Relaxed structures from a DFT study of gaseous B(NMe3); name: (trimethylamine)boron

They can include metastable forms and fragments. An ion may have rearranged or come apart. Learned potentials proposed many of the starting structures.

The neutral form of B(NMe3) (1 B, 3 C, 9 H and 1 N atoms, doublet), relaxed in ωB97X-D3(BJ):
14
pbc="F F F"
B 0.523 1.294 1.473
C 1.256 -0.637 -0.12
N 0.111 0.232 0.23
C -0.361 0.971 -0.962
C -0.987 -0.564 0.818
H 1.579 -1.172 0.781
H 0.975 -1.349 -0.915
H 2.086 -0.006 -0.466
H -0.656 0.269 -1.762
H -1.209 1.602 -0.67
H 0.449 1.62 -1.32
H -1.354 -1.302 0.088
H -0.612 -1.073 1.716
H -1.799 0.117 1.108

The cation of B(NMe3) (1 B, 3 C, 9 H and 1 N atoms, charge +1, singlet), relaxed in ωB97X-D3(BJ):
14
pbc="F F F"
B -0.768 1.098 -1.308
C 1.184 -0.272 -0.779
N -0.143 0.203 -0.242
C -1.089 -0.947 -0.007
C 0.031 1.04 1
H 1.645 -0.917 -0.018
H 1.018 -0.839 -1.705
H 1.826 0.596 -0.978
H -0.647 -1.598 0.759
H -2.055 -0.556 0.34
H -1.222 -1.503 -0.945
H -0.951 1.402 1.333
H 0.69 1.889 0.776
H 0.483 0.406 1.775
